ZrMo5Ge2 (P-4m2)

This crystal was built from TiMo5Ge2 (P-4m2; itself a constructed crystal) by replacing Ti by Zr.

How was it computed?
Our DFT code relaxed the cell in r2SCAN, with our DFT code's soft PAW datasets, plane waves to 500 eV, Gaussian smearing of 0.1 eV. A copy was also relaxed with the hybrid HSE06 (our DFT code).

Computing times, on virtual CPUs of a shared AMD EPYC server
Method | k-points | One run
r2SCAN (our DFT code) | 8×8×8 | 93 s on 1 CPU
r2SCAN+SOC (our DFT code) | 8×8×8 | 2 min on 2 CPUs
MS-B86bl (VASP) | 8×8×8 | not given
HSE06 (our DFT code) | 7×7×7 | 69 s on 6 CPUs
One run is the wall time to compute the 8-atom cell from scratch, at fixed geometry with those k-points, plus any analysis of its bands, orbitals and charges, which differs between methods.

The resistivity is only the part that phonons cause in a perfect, ordered crystal, by the Boltzmann equation with harmonic phonons and no thermal expansion. In tests, half of 74 compounds measured 1.1 to 2 times r2SCAN's value, or 1.2 to 2.1 times PBEsol's, in part from their defects. A quarter measured more, carbides often several times as much, and a few about a third less than was computed. The mean over directions is the inverse of the mean conductivity, and is near a polycrystal's value. HSE06 tends to make a metal's bands too wide and its moments too large, so a GGA is often nearer to measurement.

What does the calculation predict?
Property | r2SCAN | HSE06
Formation energy (eV/atom) | −0.213 | −0.225
Volume per atom (Å³) | 15.72 | 15.50
Resistivity from phonons at 300 K (mean over directions), in μΩ cm | 29.9 | n/a

It has no band gap in r2SCAN, and the states at the Fermi level are mainly Mo d. It has none in HSE06 either.

What is known of its stability?
At 0 K, r2SCAN finds no imaginary vibration in a supercell of 96 atoms.

Where are the atoms?
The crystal is tetragonal (P-4m2). Its primitive cell in JSON:
{"lattice_angstrom": [[5.0126, 0.0, 0.0], [0.0, 5.0126, 0.0], [0.0, 0.0, 5.0043]], "species": ["Zr", "Ge", "Ge", "Mo", "Mo", "Mo", "Mo", "Mo"], "fractional": [[0.0, 0.0, 0.0], [0.5, 0.0, 0.747], [0.0, 0.5, 0.253], [0.0, 0.0, 0.5], [0.5, 0.2529, 0.2536], [0.2529, 0.5, 0.7464], [0.5, 0.7471, 0.2536], [0.7471, 0.5, 0.7464]]}